Relaxed structures from a DFT study of these cases:
- the Ti-C pair (Ti on Cu's site and interstitial C) in Cu (Fm-3m); 108-site supercell
- Ti on Cu's site in Cu (Fm-3m); 108-site supercell
- interstitial C in Cu (Fm-3m); 108-site supercell

They can include metastable forms, forms that only their symmetry keeps from distorting, and reference structures, such as a clean host or a free molecule. Many lattices were held, and may come from another functional. Learned potentials proposed many of the starting structures, and made any amorphous part.

A supercell with Ti in place of Cu and interstitial C (1 C, 107 Cu and 1 Ti atoms), relaxed in r2SCAN:
109
Lattice="0 0 10.7158 10.7158 0 0 0 10.7158 0" pbc="T T T"
Cu 1.786 0 1.78
Cu 5.212 0 1.816
C 7.144 0 1.799
Cu 9.076 0 1.816
Cu 0.031 1.814 1.792
Cu 3.541 1.814 1.792
Cu 7.144 1.932 1.816
Cu 1.786 3.587 1.792
Cu 5.33 3.603 1.792
Cu 8.958 3.603 1.792
Cu 0.015 5.358 1.792
Cu 3.557 5.358 1.792
Cu 7.144 5.358 1.78
Cu 1.786 7.129 1.792
Cu 5.33 7.112 1.792
Cu 8.958 7.112 1.792
Cu 7.144 8.784 1.816
Cu 0.031 8.902 1.792
Cu 3.541 8.902 1.792
Cu 0.034 0 3.599
Cu 3.538 0 3.599
Cu 1.786 1.801 3.586
Cu 5.332 1.812 3.605
Cu 8.956 1.812 3.605
Cu 0.01 3.582 3.58
Cu 3.562 3.582 3.58
Cu 7.144 3.606 3.599
Cu 1.786 5.358 3.58
Cu 5.343 5.358 3.586
Cu 8.944 5.358 3.586
Cu 0.01 7.134 3.58
Cu 3.562 7.134 3.58
Cu 7.144 7.11 3.599
Cu 1.786 8.915 3.586
Cu 5.332 8.904 3.605
Cu 8.956 8.904 3.605
Cu 7.144 0 3.708
Cu 1.786 0 5.361
Cu 5.337 0 5.388
Cu 8.951 0 5.388
Cu 0.012 1.797 5.365
Cu 3.56 1.797 5.365
Cu 7.144 1.807 5.388
Cu 1.786 3.582 5.36
Cu 5.347 3.584 5.365
Cu 8.941 3.584 5.365
Cu 0.01 5.358 5.36
Cu 3.562 5.358 5.36
Cu 7.144 5.358 5.361
Cu 1.786 7.134 5.36
Cu 5.347 7.132 5.365
Cu 8.941 7.132 5.365
Cu 0.012 8.919 5.365
Cu 3.56 8.919 5.365
Cu 7.144 8.909 5.388
Cu 0.035 0 7.123
Cu 3.537 0 7.123
Cu 1.786 1.799 7.136
Cu 5.338 1.805 7.139
Cu 8.949 1.805 7.139
Cu 0.012 3.584 7.138
Cu 3.56 3.584 7.138
Cu 7.144 3.607 7.123
Cu 1.786 5.358 7.136
Cu 5.345 5.358 7.136
Cu 8.943 5.358 7.136
Cu 0.012 7.132 7.138
Cu 3.56 7.132 7.138
Cu 7.144 7.109 7.123
Cu 1.786 8.917 7.136
Cu 5.338 8.91 7.139
Cu 8.949 8.91 7.139
Cu 7.144 0 7.164
Cu 1.786 0 8.92
Cu 5.283 0 8.875
Cu 9.005 0 8.875
Cu 0.026 1.805 8.911
Cu 3.546 1.805 8.911
Cu 7.144 1.861 8.875
Cu 1.786 3.586 8.92
Cu 5.339 3.598 8.911
Cu 8.949 3.598 8.911
Cu 0.014 5.358 8.92
Cu 3.558 5.358 8.92
Cu 7.144 5.358 8.92
Cu 1.786 7.13 8.92
Cu 5.339 7.118 8.911
Cu 8.949 7.118 8.911
Cu 0.026 8.911 8.911
Cu 3.546 8.911 8.911
Cu 7.144 8.855 8.875
Ti 7.144 0 10.585
Cu 0.015 0 10.697
Cu 3.557 0 10.697
Cu 1.786 1.796 10.707
Cu 5.303 1.841 10.681
Cu 8.984 1.841 10.681
Cu 0.025 3.597 10.712
Cu 3.547 3.597 10.712
Cu 7.144 3.587 10.697
Cu 1.786 5.358 10.71
Cu 5.348 5.358 10.707
Cu 8.94 5.358 10.707
Cu 0.025 7.119 10.712
Cu 3.547 7.119 10.712
Cu 7.144 7.129 10.697
Cu 1.786 8.92 10.707
Cu 5.303 8.875 10.681
Cu 8.984 8.875 10.681

A supercell with Ti in place of Cu and interstitial C (1 C, 107 Cu and 1 Ti atoms), relaxed in r2SCAN:
109
Lattice="0 0 10.7158 10.7158 0 0 0 10.7158 0" pbc="T T T"
Ti 7.165 0 0.023
Cu 10.679 0 0.032
Cu 1.765 1.805 0.023
Cu 5.351 1.841 0.023
Cu 8.959 1.83 0.016
Cu 0.009 3.597 0.009
Cu 3.557 3.61 0.019
Cu 7.154 3.58 0.006
Cu 1.775 5.358 0.013
Cu 5.371 5.358 0.012
Cu 8.931 5.358 0.009
Cu 0.009 7.119 0.009
Cu 3.557 7.106 0.019
Cu 7.154 7.136 0.006
Cu 1.765 8.91 0.023
Cu 5.351 8.875 0.023
Cu 8.959 8.886 0.016
Cu 3.59 0 0.104
Cu 1.772 0 1.808
Cu 5.349 0 1.841
Cu 8.957 0 1.835
Cu 0.003 1.801 1.805
Cu 3.564 1.81 1.816
Cu 7.151 1.826 1.825
Cu 1.781 3.585 1.799
Cu 5.357 3.593 1.804
Cu 8.939 3.59 1.802
Cu -0.001 5.358 1.799
Cu 3.567 5.358 1.801
Cu 7.152 5.358 1.793
Cu 1.781 7.131 1.799
Cu 5.357 7.123 1.804
Cu 8.939 7.126 1.802
Cu 0.003 8.915 1.805
Cu 3.564 8.906 1.816
Cu 7.151 8.89 1.825
Cu 0.009 0 3.59
Cu 3.558 0 3.592
Cu 7.154 0 3.57
Cu 1.776 1.802 3.576
Cu 5.362 1.808 3.582
Cu 8.939 1.803 3.581
Cu -0.001 3.583 3.577
Cu 3.566 3.586 3.575
Cu 7.151 3.596 3.588
Cu 1.778 5.358 3.576
Cu 5.36 5.358 3.577
Cu 8.936 5.358 3.578
Cu -0.001 7.133 3.577
Cu 3.566 7.13 3.575
Cu 7.151 7.12 3.588
Cu 1.776 8.913 3.576
Cu 5.362 8.908 3.582
Cu 8.939 8.913 3.581
Cu 1.769 0 5.338
Cu 5.38 0 5.33
Cu 8.931 0 5.344
Cu 3.566 1.811 5.331
Cu 7.154 1.794 5.347
Cu 10.712 1.798 5.349
Cu 5.36 3.587 5.348
Cu 3.568 5.358 5.346
Cu 5.36 7.129 5.348
Cu 3.566 8.905 5.331
Cu 7.154 8.922 5.347
Cu 10.712 8.918 5.349
Cu 1.78 3.583 5.351
Cu 8.936 3.584 5.352
Cu 7.152 5.358 5.352
Cu 10.714 5.358 5.352
Cu 1.78 7.133 5.351
Cu 8.936 7.132 5.352
Cu 3.57 0 7.012
Cu 7.174 0 7.124
Cu 10.703 0 7.105
Cu 1.762 1.81 7.12
Cu 5.375 1.819 7.106
Cu 8.938 1.806 7.122
Cu 3.568 3.599 7.119
Cu 7.153 3.594 7.123
Cu 10.711 3.586 7.133
Cu 1.774 5.358 7.128
Cu 5.367 5.358 7.125
Cu 8.934 5.358 7.133
Cu 3.568 7.117 7.119
Cu 7.153 7.122 7.123
Cu 10.711 7.13 7.133
Cu 1.762 8.906 7.12
Cu 5.375 8.897 7.106
Cu 8.938 8.91 7.122
Cu 1.632 0 8.937
C 3.52 0 8.909
Cu 5.436 0 8.874
Cu 8.972 0 8.904
Cu 7.167 1.825 8.902
Cu 10.693 1.821 8.924
Cu 3.566 1.911 8.927
Cu 1.764 3.601 8.925
Cu 5.371 3.606 8.92
Cu 8.933 3.591 8.923
Cu 3.567 5.358 8.923
Cu 7.154 5.358 8.929
Cu 10.708 5.358 8.926
Cu 1.764 7.115 8.925
Cu 5.371 7.11 8.92
Cu 8.933 7.125 8.923
Cu 3.566 8.805 8.927
Cu 7.167 8.891 8.902
Cu 10.693 8.895 8.924
